Relaxed structures from a DFT study of the intrinsic stacking fault on (111) in a random zinc-blende Ga0.75In0.25Sb alloy

They can include metastable forms and reference structures, such as a clean host or a free molecule. Learned potentials proposed many of the starting structures, and made any amorphous part.

The alloy (54 Ga, 18 In and 72 Sb atoms), relaxed in r2SCAN:
144
Lattice="13.2349 -7.6412 0 0 15.2823 0 2.2058 1.2735 21.6437" pbc="T T T"
In 10.984 1.255 0.35
Ga 8.78 -2.584 0.417
Ga 13.257 -2.606 0.438
Ga 4.469 -2.514 0.445
Ga 6.546 1.251 0.4
Ga 8.754 5.138 0.423
In 2.289 8.872 0.394
Ga 11.007 -6.287 0.52
Ga 2.25 1.314 0.482
Ga 4.456 5.06 0.476
In 13.223 5.184 0.46
Ga 6.646 8.915 0.467
Sb 8.68 -2.604 3.081
Sb 13.369 -2.596 3.099
Sb 6.482 1.191 3.072
Sb 2.236 1.285 3.141
Sb 11.024 1.274 3.136
Sb 8.811 5.229 3.082
Sb 6.604 8.922 3.142
Sb 4.373 12.712 3.132
Sb 4.471 5.069 3.155
Sb 2.351 8.825 3.2
Sb 11.023 9.001 3.197
Sb 13.239 5.253 3.259
Ga 13.294 -5.093 4.007
In 11.019 -1.37 4.038
Ga 6.543 -1.303 4.034
Ga 4.402 2.542 4.042
In 8.727 2.584 4.036
Ga 6.613 6.405 4.028
Ga 10.988 6.452 4.033
Ga 8.765 10.198 4.037
In 13.309 2.566 4.066
Ga 2.288 6.31 4.082
Ga 4.45 10.195 4.065
Ga 2.255 14.07 4.055
Sb 13.375 -5.066 6.685
Sb 6.622 -1.238 6.741
Sb 4.436 2.57 6.739
Sb 10.9 6.286 6.7
Sb 6.569 6.396 6.719
Sb 8.678 10.251 6.727
Sb 2.341 14.101 6.734
Sb 11.022 -1.447 6.846
Sb 13.331 2.448 6.845
Sb 8.693 2.586 6.847
Sb 2.227 6.346 6.786
Sb 4.408 10.217 6.755
Ga 4.428 5.083 7.639
Ga 6.559 8.909 7.633
In 11.027 8.948 7.595
Ga 13.279 -2.595 7.669
Ga 8.759 -2.545 7.681
In 10.986 1.216 7.745
Ga 2.281 1.32 7.661
Ga 6.558 1.274 7.693
Ga 8.708 5.112 7.659
In 13.284 5.113 7.687
Ga 2.276 8.883 7.669
Ga 4.458 12.754 7.653
Sb 13.157 -2.603 10.342
Sb 4.48 5.007 10.328
Sb 8.727 5.055 10.331
Sb 6.521 8.837 10.317
Sb 2.202 9.002 10.341
Sb 4.433 12.743 10.346
Sb 8.784 -2.424 10.362
Sb 2.234 1.289 10.364
Sb 6.592 1.272 10.384
Sb 11.143 8.959 10.4
Sb 13.357 5.052 10.505
Sb 11.022 1.289 10.551
Ga 6.577 -1.24 11.231
Ga 4.403 10.2 11.21
Ga 13.289 -5.087 11.305
Ga 11.025 -1.281 11.276
Ga 4.421 2.525 11.295
Ga 13.25 2.533 11.334
Ga 8.777 2.555 11.275
Ga 6.582 6.327 11.271
In 11.018 6.333 11.341
In 2.214 6.365 11.29
In 8.802 10.2 11.298
Ga 2.278 14.044 11.278
Sb 11.115 -1.367 13.936
Sb 6.506 -1.224 13.877
Sb 8.799 2.679 13.932
Sb 4.402 10.073 13.864
Sb 2.224 14.124 13.94
Sb 13.269 -5.093 13.982
Sb 13.135 2.472 13.999
Sb 4.41 2.6 13.986
Sb 6.617 6.365 13.957
Sb 11.039 6.347 14.137
Sb 2.211 6.374 14.099
Sb 8.949 10.107 14.103
In 8.827 0.015 14.849
Ga 13.249 7.661 14.844
Ga 11.102 -3.837 14.902
Ga 13.217 -0.039 14.915
Ga 4.401 0.07 14.852
Ga 2.195 3.834 14.866
Ga 6.612 3.849 14.861
Ga 11.004 3.802 14.915
Ga 4.438 7.62 14.859
Ga 8.812 7.574 14.92
In 6.616 11.439 14.908
In 2.193 11.468 14.912
Sb 4.528 -0.057 17.52
Sb 6.701 3.733 17.531
Sb 2.092 3.895 17.511
Sb 13.243 7.526 17.49
Sb 4.427 7.78 17.52
Sb 11.024 -3.7 17.566
Sb 13.205 0.03 17.593
Sb 11.011 3.764 17.594
Sb 8.707 7.539 17.567
Sb 8.825 -0.026 17.667
Sb 6.633 11.45 17.718
Sb 2.22 11.471 17.734
Ga 13.193 5.057 18.445
Ga 2.195 8.902 18.44
Ga 8.817 -2.54 18.524
Ga 13.201 -2.482 18.507
Ga 6.644 1.239 18.481
Ga 11 1.248 18.5
In 2.234 1.273 18.479
Ga 8.824 5.033 18.492
In 4.436 5.125 18.457
Ga 6.631 8.902 18.496
In 11.001 8.914 18.468
Ga 4.45 12.743 18.514
Sb 13.118 5.193 21.097
Sb 2.227 8.776 21.09
Sb 6.785 8.809 21.149
Sb 8.822 -2.581 21.193
Sb 13.22 -2.521 21.202
Sb 10.88 1.19 21.152
Sb 6.577 1.278 21.16
Sb 8.815 5.061 21.183
Sb 4.511 12.821 21.156
Sb 2.205 1.482 21.276
Sb 4.459 5.103 21.274
Sb 11.057 8.957 21.287

The alloy (54 Ga, 18 In and 72 Sb atoms), relaxed in r2SCAN:
144
Lattice="13.2349 -7.6412 0 0 15.2823 0 -2.2058 1.2735 21.6453" pbc="T T T"
In 10.998 1.246 0.319
Ga 8.788 -2.582 0.417
Ga 4.452 -2.512 0.437
Ga 6.539 1.251 0.421
Ga 0.006 5.026 0.447
In 2.27 8.878 0.398
In -0.019 12.813 0.447
Ga 11.013 -6.296 0.474
Ga 2.229 1.306 0.491
Ga 4.443 5.06 0.459
Ga 8.763 5.142 0.45
Ga 6.638 8.92 0.494
Sb 11.046 -6.289 3.138
Sb 8.709 -2.604 3.081
Sb 6.479 1.185 3.095
Sb 11.059 1.262 3.101
Sb 0.108 5.036 3.114
Sb 4.455 5.068 3.126
Sb 8.837 5.236 3.117
Sb 4.348 12.712 3.119
Sb 2.205 1.274 3.156
Sb 2.322 8.838 3.205
Sb 6.608 8.927 3.177
Sb 0.001 12.877 3.245
Ga 6.539 -1.342 3.997
Ga 0.031 2.542 4.043
Ga 4.371 2.544 4.017
In 8.768 2.561 3.995
Ga 2.269 6.312 4.042
Ga 6.601 6.383 4.008
Ga 8.823 10.187 4.001
In 11.021 -1.344 4.101
Ga 2.227 -1.227 4.078
Ga 11.033 6.484 4.051
In 0.055 10.215 4.134
Ga 4.424 10.203 4.062
Sb 8.956 -5.052 6.678
Sb 6.611 -1.422 6.685
Sb 0.022 2.573 6.741
Sb 4.304 2.584 6.7
Sb 6.508 6.285 6.68
Sb 2.159 6.381 6.731
Sb 11.135 6.47 6.734
Sb 4.279 10.257 6.745
Sb 2.222 -1.233 6.77
Sb 8.92 2.457 6.791
Sb 11.047 -1.285 6.928
Sb -0.01 10.208 6.936
Ga 4.315 5.088 7.612
In 6.625 8.944 7.596
Ga 11.096 -6.314 7.663
Ga 8.826 -2.581 7.656
Ga 4.385 -2.523 7.655
In 6.575 1.219 7.684
Ga 2.176 1.296 7.655
Ga 11.059 1.256 7.743
Ga 0.029 5.071 7.681
In 8.864 5.101 7.696
Ga 2.176 8.895 7.673
Ga 0.033 12.783 7.68
Sb 8.713 -2.602 10.333
Sb 4.39 -2.42 10.342
Sb 4.323 5.036 10.296
Sb 2.125 8.827 10.35
Sb 11.056 -6.342 10.367
Sb 2.196 1.287 10.355
Sb 11 1.373 10.396
Sb 0.075 5.008 10.36
Sb 6.734 8.946 10.4
Sb 0.02 12.766 10.366
Sb 6.605 1.283 10.505
Sb 8.947 5.05 10.511
Ga 2.183 -1.225 11.21
Ga -0.006 10.208 11.215
Ga 8.87 -5.084 11.303
Ga 6.606 -1.27 11.285
In 11.017 -1.286 11.285
Ga 0.02 2.52 11.295
Ga 8.809 2.537 11.35
Ga 4.376 2.55 11.266
Ga 2.192 6.313 11.28
In 6.599 6.32 11.333
Ga 11.096 6.415 11.289
In 4.404 10.207 11.299
Sb 6.7 -1.359 13.942
Sb 4.392 2.678 13.927
Sb 11.044 6.487 13.947
Sb -0.004 10.076 13.868
Sb 2.107 14.064 13.861
Sb 8.857 -5.089 13.98
Sb 8.707 2.474 14.008
Sb 0.005 2.596 13.986
Sb 2.216 6.358 13.963
Sb 11.032 -1.27 14.096
Sb 6.623 6.345 14.133
Sb 4.543 10.11 14.104
Ga -0.001 0.066 14.845
Ga 0.032 7.616 14.85
Ga 8.832 7.664 14.842
Ga 6.693 -3.833 14.904
Ga 11.024 -3.809 14.861
In 4.416 0.02 14.86
Ga 8.806 -0.038 14.917
Ga 2.208 3.844 14.867
Ga 6.585 3.807 14.926
In 11.011 3.824 14.904
Ga 4.404 7.577 14.927
In 2.212 11.447 14.904
Sb 10.921 -3.75 17.504
Sb 0.13 -0.061 17.511
Sb 2.298 3.733 17.54
Sb 8.83 7.527 17.487
Sb 0.026 7.775 17.513
Sb 6.615 -3.699 17.569
Sb 8.797 0.031 17.592
Sb 6.599 3.765 17.601
Sb 4.299 7.539 17.575
Sb 4.417 -0.025 17.679
Sb 11.044 3.826 17.728
Sb 2.23 11.453 17.715
Ga 11.028 1.253 18.429
Ga 8.782 5.057 18.44
In 11.067 -6.377 18.457
Ga 4.41 -2.54 18.538
Ga 8.794 -2.482 18.497
Ga 2.234 1.241 18.491
Ga 6.59 1.249 18.507
Ga 4.418 5.036 18.51
In 0.024 5.121 18.46
Ga 2.222 8.907 18.502
In 6.589 8.915 18.475
Ga 0.039 12.739 18.501
Sb 11.055 1.119 21.076
Sb 8.697 5.191 21.092
Sb 0.091 12.819 21.141
Sb 8.803 -2.524 21.186
Sb 6.462 1.193 21.16
Sb 2.156 1.284 21.171
Sb 4.405 5.063 21.202
Sb 2.362 8.819 21.159
Sb 4.407 12.705 21.209
Sb 11.027 -6.175 21.251
Sb 0.031 5.095 21.279
Sb 6.631 8.956 21.294

The alloy (54 Ga, 18 In and 72 Sb atoms), relaxed in r2SCAN:
144
Lattice="13.2349 -7.6412 0 0 15.2823 0 0 -2.5471 21.643" pbc="T T T"
In 10.995 1.257 0.347
Ga 8.776 -2.595 0.436
Ga 4.455 -2.52 0.436
Ga 6.541 1.25 0.397
Ga 0.024 5.014 0.439
In 13.221 5.173 0.423
In 2.279 8.873 0.405
Ga 11.014 -6.295 0.488
Ga 2.235 1.304 0.504
Ga 4.454 5.056 0.472
Ga 8.758 5.139 0.468
Ga 6.637 8.911 0.46
Sb 4.347 -2.577 3.12
Sb 8.677 -2.62 3.105
Sb 6.473 1.194 3.061
Sb 11.05 1.293 3.133
Sb 0.136 5.024 3.1
Sb 4.466 5.07 3.146
Sb 8.822 5.239 3.142
Sb 6.598 8.922 3.132
Sb 11.04 -6.284 3.154
Sb 2.21 1.278 3.173
Sb 2.34 8.838 3.214
Sb 0.007 12.883 3.214
Ga 8.788 -5.13 4.013
In 11.029 -1.357 3.998
Ga 6.513 -1.308 4
Ga 4.386 2.543 4.029
In 8.732 2.561 4.03
Ga 6.592 6.417 4.039
Ga 11.04 6.475 4.028
Ga 2.228 -1.233 4.067
Ga 0.031 2.541 4.069
Ga 2.28 6.314 4.06
In 0.081 10.233 4.122
Ga 4.451 10.198 4.071
Sb 8.812 -5.239 6.694
Sb 6.499 -1.237 6.691
Sb 4.371 2.573 6.719
Sb 6.477 6.435 6.727
Sb 11.151 6.41 6.701
Sb 11.129 -1.373 6.793
Sb 2.236 -1.242 6.758
Sb 0.021 2.541 6.775
Sb 8.698 2.459 6.835
Sb 2.199 6.376 6.754
Sb 4.423 10.231 6.765
Sb 0.126 10.282 6.918
Ga 11.049 -6.383 7.624
Ga 2.223 1.274 7.639
Ga 4.358 5.087 7.633
In 8.814 5.146 7.634
Ga 6.583 8.936 7.645
In 8.774 -2.599 7.682
Ga 4.385 -2.526 7.668
Ga 6.49 1.252 7.651
Ga 0.058 5.064 7.669
Ga 2.272 8.912 7.685
Ga 0.071 12.818 7.703
In 11.069 1.249 7.757
Sb 10.936 -6.406 10.308
Sb 13.227 -2.451 10.34
Sb 2.266 1.196 10.328
Sb 6.505 1.205 10.325
Sb 4.324 5.013 10.319
Sb 6.601 9.043 10.334
Sb 4.399 -2.54 10.365
Sb 8.941 5.14 10.431
Sb 2.248 8.91 10.37
Sb 0.027 12.771 10.396
Sb 8.809 -2.532 10.503
Sb 11.15 1.214 10.559
Ga 2.203 6.368 11.222
Ga 4.395 10.227 11.214
Ga 8.821 -5.088 11.27
In 13.228 -5.092 11.278
Ga 2.228 -1.286 11.295
Ga 6.577 -1.28 11.283
Ga 11.032 -1.309 11.344
Ga 4.375 2.502 11.269
In 8.793 2.5 11.335
In 6.597 6.391 11.297
Ga 11.08 6.401 11.313
Ga 0.083 10.223 11.281
Sb 8.91 -5.182 13.932
Sb 6.599 -1.148 13.937
Sb 2.195 6.247 13.872
Sb 4.314 10.243 13.864
Sb 0.023 10.305 13.942
Sb 10.92 -1.362 14.005
Sb 2.215 -1.216 13.986
Sb 4.414 2.544 13.957
Sb 11.064 6.38 13.987
Sb 8.827 2.524 14.134
Sb 0.002 2.555 14.09
Sb 6.742 6.291 14.101
Ga 11.041 3.844 14.832
Ga 2.207 11.534 14.843
Ga 13.231 -7.623 14.863
Ga 11.011 -3.865 14.924
In 6.627 -3.805 14.862
Ga 4.416 0.03 14.864
Ga 8.798 -0.018 14.921
In 13.214 0.004 14.906
Ga 2.232 3.794 14.859
Ga 6.606 3.758 14.921
In 4.411 7.625 14.901
Ga 8.894 7.631 14.903
Sb 13.125 -7.559 17.506
Sb 4.506 -0.083 17.536
Sb 11.038 3.711 17.48
Sb 2.222 3.958 17.52
Sb 2.332 11.406 17.509
Sb 11.002 -3.789 17.599
Sb 8.806 -0.056 17.599
Sb 6.501 3.724 17.569
Sb 8.818 7.766 17.568
Sb 6.623 -3.84 17.68
Sb 4.432 7.633 17.71
Sb 0.01 7.651 17.731
Ga 13.228 -2.561 18.444
Ga 10.983 1.242 18.44
Ga 10.995 -6.301 18.506
Ga 4.437 -2.577 18.488
Ga 8.799 -2.572 18.515
Ga 6.626 1.22 18.502
In 2.235 1.301 18.459
Ga 4.422 5.086 18.495
In 8.796 5.094 18.47
Ga 2.244 8.92 18.495
Ga 6.612 8.925 18.528
In 0.036 12.737 18.457
Sb 10.899 1.371 21.092
Sb 0.023 4.941 21.094
Sb 4.566 4.986 21.149
Sb 2.302 8.989 21.134
Sb 11.009 -6.346 21.197
Sb 8.677 -2.637 21.17
Sb 4.361 -2.545 21.167
Sb 6.615 1.242 21.194
Sb 6.612 8.879 21.196
Sb 0.002 -2.348 21.252
Sb 2.254 1.266 21.276
Sb 8.845 5.127 21.291

The alloy (54 Ga, 18 In and 72 Sb atoms), relaxed in r2SCAN:
144
Lattice="13.2349 -7.6412 0 0 15.2823 0 -2.2058 1.2735 21.6447" pbc="T T T"
Ga 8.786 -2.575 0.421
Ga 4.451 -2.524 0.438
Ga 6.538 1.251 0.407
In 10.993 1.25 0.356
Ga 0.019 5.02 0.432
Ga 8.761 5.149 0.436
In 2.289 8.869 0.407
In -0.009 12.807 0.441
Ga 11.012 -6.285 0.49
Ga 2.237 1.303 0.513
Ga 4.454 5.051 0.473
Ga 6.645 8.914 0.495
Sb 8.691 -2.588 3.086
Sb 6.468 1.193 3.076
Sb 11.037 1.272 3.144
Sb 0.12 5.026 3.093
Sb 4.466 5.057 3.146
Sb 8.824 5.251 3.098
Sb 4.342 12.698 3.121
Sb 11.032 -6.274 3.157
Sb 2.211 1.271 3.182
Sb 2.345 8.829 3.217
Sb 6.61 8.922 3.177
Sb 0.005 12.871 3.237
Ga 8.797 -5.075 4.01
Ga 6.511 -1.32 3.99
Ga 0.031 2.541 4.045
In 8.732 2.592 3.986
Ga 2.274 6.296 4.038
Ga 6.601 6.39 4.036
Ga 11.03 6.478 4.011
In 11.035 -1.364 4.067
Ga 2.23 -1.237 4.081
Ga 4.382 2.536 4.052
In 0.073 10.207 4.109
Ga 4.45 10.194 4.087
Sb 8.829 -4.931 6.671
Sb 6.481 -1.319 6.663
Sb 4.372 2.513 6.737
Sb 0.028 2.558 6.726
Sb 2.225 6.305 6.71
Sb 6.523 6.323 6.706
Sb 11.128 6.465 6.664
Sb 8.709 2.63 6.771
Sb 4.432 10.18 6.768
Sb 2.212 14.001 6.756
Sb 11.15 -1.322 6.87
Sb 0.114 10.113 6.89
Ga 6.613 -3.797 7.61
Ga 0.049 0.042 7.614
Ga 2.208 3.802 7.647
Ga 6.517 3.814 7.638
Ga 4.368 7.619 7.575
In 8.808 7.708 7.633
Ga 11.073 -3.855 7.662
Ga 4.377 -0.009 7.651
In 8.773 -0.024 7.654
In 11.044 3.86 7.723
Ga 0.106 7.585 7.683
Ga 2.255 11.473 7.674
Sb 11.069 -3.936 10.346
Sb 6.748 -3.755 10.295
Sb 0.003 0.019 10.315
Sb 6.585 3.708 10.31
Sb 2.191 3.8 10.348
Sb 4.317 7.578 10.253
Sb 0.105 7.684 10.345
Sb 2.13 11.553 10.346
Sb 4.397 -0.016 10.355
Sb 8.909 7.69 10.449
Sb 8.733 0.057 10.459
Sb 10.982 3.845 10.543
Ga 2.173 -1.222 11.198
Ga 4.387 2.527 11.227
Ga -0.001 10.206 11.236
Ga 8.862 -5.075 11.293
Ga 6.597 -1.268 11.271
In 11.049 -1.282 11.299
Ga 0.025 2.515 11.275
Ga 8.759 2.555 11.322
Ga 2.203 6.329 11.267
In 6.601 6.33 11.297
Ga 11.084 6.414 11.306
In 4.44 10.206 11.254
Sb 6.682 -1.352 13.944
Sb 4.401 2.661 13.91
Sb -0.002 10.057 13.897
Sb 2.089 14.061 13.864
Sb 8.843 -5.075 13.986
Sb 8.676 2.488 13.998
Sb 0.001 2.594 13.983
Sb 2.221 6.355 13.966
Sb 11.036 6.492 13.973
Sb 11.04 -1.263 14.118
Sb 6.63 6.346 14.115
Sb 4.558 10.099 14.076
Ga 6.681 -3.824 14.91
Ga 11.019 -3.807 14.867
In 4.398 0.016 14.876
Ga 8.796 -0.029 14.909
Ga -0.008 0.07 14.862
Ga 2.214 3.832 14.852
Ga 6.57 3.814 14.934
In 11 3.817 14.903
Ga 0.041 7.605 14.885
Ga 4.411 7.573 14.919
Ga 8.823 7.676 14.854
In 2.226 11.437 14.895
Sb 10.917 -3.75 17.511
Sb 0.123 -0.059 17.524
Sb 2.3 3.728 17.528
Sb 8.824 7.531 17.499
Sb 0.024 7.771 17.542
Sb 6.608 -3.692 17.571
Sb 8.794 0.037 17.589
Sb 6.592 3.772 17.605
Sb 4.301 7.542 17.568
Sb 4.411 -0.023 17.692
Sb 11.036 3.823 17.728
Sb 2.235 11.449 17.709
Ga 11.022 1.256 18.446
Ga 8.779 5.057 18.446
In 11.06 -6.374 18.476
Ga 4.406 -2.54 18.545
Ga 8.79 -2.476 18.495
Ga 2.229 1.242 18.499
Ga 6.591 1.254 18.506
Ga 4.412 5.039 18.504
In 0.029 5.109 18.463
Ga 2.227 8.904 18.506
In 6.586 8.922 18.475
Ga 0.04 12.731 18.491
Sb 11.055 1.125 21.096
Sb 8.701 5.187 21.098
Sb 0.097 12.804 21.132
Sb 8.804 -2.519 21.186
Sb 6.469 1.197 21.16
Sb 2.155 1.275 21.177
Sb 4.408 5.062 21.194
Sb 2.377 8.807 21.162
Sb 4.411 12.7 21.215
Sb 11.03 -6.172 21.272
Sb 0.047 5.084 21.281
Sb 6.64 8.962 21.291

The alloy (54 Ga, 18 In and 72 Sb atoms), relaxed in r2SCAN:
144
Lattice="13.2349 -7.6412 0 0 15.2823 0 0 -2.5471 21.6452" pbc="T T T"
Ga 8.782 -2.573 0.421
Ga 4.451 -2.52 0.431
Ga 6.54 1.25 0.406
In 10.99 1.261 0.356
Ga 0.022 5.02 0.441
Ga 8.757 5.15 0.441
In 13.223 5.168 0.439
In 2.286 8.874 0.4
Ga 11.008 -6.278 0.491
Ga 2.231 1.305 0.513
Ga 4.453 5.056 0.48
Ga 6.645 8.914 0.49
Sb 4.345 -2.587 3.112
Sb 8.69 -2.59 3.085
Sb 6.476 1.184 3.076
Sb 11.037 1.285 3.143
Sb 0.132 5.016 3.102
Sb 8.819 5.243 3.106
Sb 11.028 -6.27 3.159
Sb 2.205 1.266 3.181
Sb 4.463 5.058 3.155
Sb 2.351 8.825 3.207
Sb 6.611 8.919 3.17
Sb 0.006 12.86 3.235
Ga 8.79 -5.074 4.018
In 11.043 -1.357 4.027
Ga 6.51 -1.328 3.997
Ga 4.384 2.526 4.031
In 8.729 2.587 4.017
Ga 6.598 6.394 4.042
Ga 11.03 6.479 3.991
Ga 2.231 -1.245 4.069
Ga 0.028 2.534 4.07
Ga 2.274 6.306 4.059
In 0.084 10.195 4.116
Ga 4.452 10.193 4.072
Sb 11.13 6.472 6.637
Sb 8.81 -4.922 6.683
Sb 2.215 -1.288 6.743
Sb 6.473 -1.33 6.675
Sb 4.372 2.504 6.705
Sb 2.219 6.329 6.74
Sb 6.513 6.338 6.713
Sb 4.428 10.186 6.749
Sb 11.157 -1.305 6.821
Sb 0.019 2.555 6.758
Sb 8.7 2.624 6.809
Sb 0.129 10.101 6.9
Ga 6.586 -3.805 7.649
Ga 11.051 -3.817 7.639
In 8.781 -0.052 7.648
Ga 0.055 0.016 7.616
Ga 4.37 -0.008 7.643
Ga 2.227 3.808 7.611
Ga 6.49 3.824 7.624
Ga 4.368 7.648 7.607
In 8.817 7.706 7.621
In 11.064 3.87 7.681
Ga 0.078 7.583 7.737
Ga 2.265 11.475 7.678
Sb 10.949 -3.784 10.315
Sb 0.043 -0.096 10.314
Sb 4.404 -0.014 10.347
Sb 6.505 3.766 10.289
Sb 2.294 3.872 10.29
Sb 4.313 7.725 10.297
Sb 6.602 -3.835 10.355
Sb 8.799 -0.135 10.45
Sb 13.208 -0.007 10.421
Sb 8.948 7.7 10.433
Sb 2.227 11.495 10.359
Sb 11.117 3.884 10.488
Ga 2.199 6.378 11.211
Ga 4.387 10.221 11.198
Ga 8.822 -5.06 11.263
Ga 2.23 -1.279 11.275
Ga 6.574 -1.309 11.27
Ga 11.012 -1.313 11.291
Ga 4.383 2.515 11.258
In 8.803 2.522 11.321
In 0.011 2.553 11.269
In 6.603 6.391 11.285
Ga 11.099 6.398 11.334
Ga 0.06 10.204 11.269
Sb 8.907 -5.148 13.94
Sb 6.591 -1.167 13.94
Sb 2.204 6.233 13.875
Sb 4.307 10.226 13.863
Sb 0.01 10.286 13.947
Sb 10.911 -1.353 13.975
Sb 2.204 -1.225 13.984
Sb 4.415 2.535 13.961
Sb 11.067 6.384 14.015
Sb 8.833 2.531 14.134
Sb 0.007 2.559 14.095
Sb 6.755 6.28 14.1
Ga 2.198 11.52 14.84
In 6.608 -3.815 14.888
Ga 11.018 -3.848 14.923
Ga 0 0.022 14.878
Ga 4.409 0.017 14.864
Ga 8.791 -0.018 14.91
In 13.214 -0.016 14.907
Ga 6.607 3.75 14.928
Ga 2.238 3.786 14.876
Ga 11.043 3.843 14.855
In 4.42 7.609 14.907
Ga 8.893 7.65 14.897
Sb 13.129 -7.561 17.519
Sb 4.503 -0.089 17.536
Sb 11.038 3.707 17.498
Sb 2.226 3.954 17.536
Sb 2.327 11.403 17.51
Sb 11.005 -3.783 17.598
Sb 8.805 -0.054 17.59
Sb 6.504 3.719 17.574
Sb 8.817 7.774 17.563
Sb 6.617 -3.846 17.7
Sb 0.008 7.642 17.731
Sb 4.436 7.627 17.717
Ga 10.985 1.236 18.444
Ga 10.996 -6.295 18.5
Ga 4.43 -2.578 18.495
Ga 8.798 -2.566 18.506
Ga 13.23 -2.563 18.456
Ga 6.623 1.214 18.503
In 2.239 1.299 18.472
Ga 4.43 5.083 18.507
In 8.795 5.103 18.467
Ga 2.243 8.916 18.491
Ga 6.613 8.919 18.544
In 0.035 12.734 18.474
Sb 10.902 1.374 21.095
Sb 0.021 4.949 21.105
Sb 2.299 8.991 21.13
Sb 11.009 -6.333 21.19
Sb 8.675 -2.62 21.159
Sb 4.357 -2.54 21.175
Sb 6.612 1.243 21.196
Sb 4.578 4.989 21.162
Sb 6.615 8.881 21.212
Sb 13.231 -9.988 21.271
Sb 2.253 1.269 21.287
Sb 8.845 5.144 21.287

The alloy (54 Ga, 18 In and 72 Sb atoms), relaxed in r2SCAN:
144
Lattice="13.2349 -7.6412 0 0 15.2823 0 2.2058 1.2735 21.6445" pbc="T T T"
Ga 8.78 -2.578 0.419
Ga 13.255 -2.615 0.441
Ga 6.535 1.249 0.396
In 10.984 1.259 0.361
Ga 8.762 5.146 0.44
In 13.22 5.17 0.443
In 2.286 8.864 0.399
Ga 4.452 12.759 0.436
Ga 11.002 -6.282 0.499
Ga 2.238 1.303 0.518
Ga 4.445 5.049 0.465
Ga 6.646 8.916 0.497
Sb 8.693 -2.59 3.083
Sb 13.369 -2.606 3.103
Sb 6.474 1.191 3.065
Sb 11.038 1.294 3.148
Sb 4.461 5.059 3.137
Sb 8.834 5.247 3.104
Sb 4.354 12.701 3.119
Sb 2.222 1.272 3.187
Sb 13.245 5.236 3.239
Sb 2.357 8.82 3.206
Sb 6.62 8.927 3.18
Sb 11.03 9.014 3.167
Ga 13.272 -5.097 4.038
In 11.035 -1.35 4.032
Ga 6.522 -1.315 3.995
Ga 4.397 2.541 4.045
In 8.72 2.59 4.009
Ga 6.599 6.385 4.006
Ga 11.035 6.485 4.022
Ga 8.799 10.215 4.042
In 13.33 2.567 4.093
Ga 2.284 6.303 4.076
Ga 4.45 10.195 4.073
Ga 2.239 14.04 4.08
Sb 13.268 -5.076 6.713
Sb 6.491 -1.308 6.671
Sb 4.39 2.524 6.726
Sb 6.512 6.315 6.667
Sb 11.134 6.474 6.675
Sb 4.422 10.185 6.749
Sb 8.824 10.365 6.713
Sb 11.141 -1.302 6.827
Sb 8.681 2.62 6.8
Sb 2.235 6.321 6.764
Sb 2.222 13.992 6.757
Sb 13.372 2.471 6.872
Ga 11.094 -3.818 7.643
Ga 4.379 0.007 7.628
Ga 2.222 3.789 7.635
Ga 4.405 7.64 7.593
In 8.78 7.691 7.602
Ga 13.306 7.691 7.603
Ga 6.575 11.495 7.617
In 8.784 -0.033 7.706
Ga 13.311 -0.047 7.685
Ga 6.508 3.841 7.682
In 11.054 3.841 7.659
Ga 2.262 11.468 7.707
Sb 11.151 -3.788 10.32
Sb 4.423 0.021 10.323
Sb 13.167 0.038 10.347
Sb 2.247 3.72 10.326
Sb 4.5 7.698 10.278
Sb 13.328 7.684 10.295
Sb 6.527 11.549 10.304
Sb 6.582 3.812 10.376
Sb 8.722 7.566 10.406
Sb 2.183 11.478 10.399
Sb 8.795 -0.028 10.526
Sb 11.008 3.699 10.458
Ga 6.557 -1.254 11.244
Ga 4.402 10.205 11.196
Ga 2.247 14.043 11.228
Ga 13.287 -5.104 11.254
Ga 11.049 -1.282 11.266
Ga 4.422 2.519 11.28
Ga 8.774 2.537 11.297
Ga 13.226 2.523 11.288
Ga 6.563 6.332 11.293
In 2.229 6.372 11.281
In 11.064 6.351 11.328
In 8.823 10.221 11.287
Sb 11.124 -1.352 13.942
Sb 6.481 -1.239 13.899
Sb 4.402 10.053 13.865
Sb 2.194 14.117 13.916
Sb 13.26 -5.097 13.958
Sb 13.118 2.467 13.973
Sb 4.406 2.585 13.987
Sb 8.798 2.671 13.962
Sb 6.609 6.357 13.986
Sb 2.217 6.373 14.103
Sb 11.059 6.358 14.138
Sb 8.961 10.12 14.101
Ga 11.111 -3.826 14.903
In 8.815 0.001 14.866
Ga 13.226 -0.032 14.919
Ga 4.373 0.055 14.853
Ga 2.188 3.826 14.852
Ga 6.605 3.837 14.88
Ga 11.006 3.81 14.918
Ga 4.437 7.613 14.889
Ga 8.82 7.579 14.91
Ga 13.252 7.672 14.865
In 6.613 11.422 14.917
In 2.183 11.458 14.892
Sb 4.519 -0.062 17.52
Sb 6.701 3.729 17.547
Sb 2.087 3.892 17.499
Sb 13.248 7.534 17.506
Sb 4.427 7.778 17.546
Sb 11.028 -3.695 17.567
Sb 13.209 0.037 17.595
Sb 11.013 3.768 17.594
Sb 8.712 7.54 17.561
Sb 8.823 -0.029 17.685
Sb 6.637 11.444 17.724
Sb 2.214 11.467 17.72
Ga 13.193 5.058 18.443
Ga 8.819 -2.545 18.537
Ga 13.203 -2.477 18.502
Ga 6.634 1.233 18.488
In 2.239 1.278 18.49
Ga 11.001 1.252 18.503
Ga 8.828 5.037 18.498
In 4.427 5.114 18.462
Ga 2.194 8.904 18.452
Ga 6.638 8.899 18.509
In 10.998 8.918 18.471
Ga 4.444 12.733 18.5
Sb 13.11 5.19 21.093
Sb 2.22 8.771 21.101
Sb 4.502 12.806 21.141
Sb 8.819 -2.585 21.207
Sb 13.215 -2.517 21.193
Sb 10.877 1.195 21.157
Sb 6.56 1.272 21.168
Sb 8.817 5.062 21.191
Sb 6.787 8.805 21.162
Sb 2.201 1.476 21.285
Sb 4.448 5.083 21.278
Sb 11.048 8.959 21.29
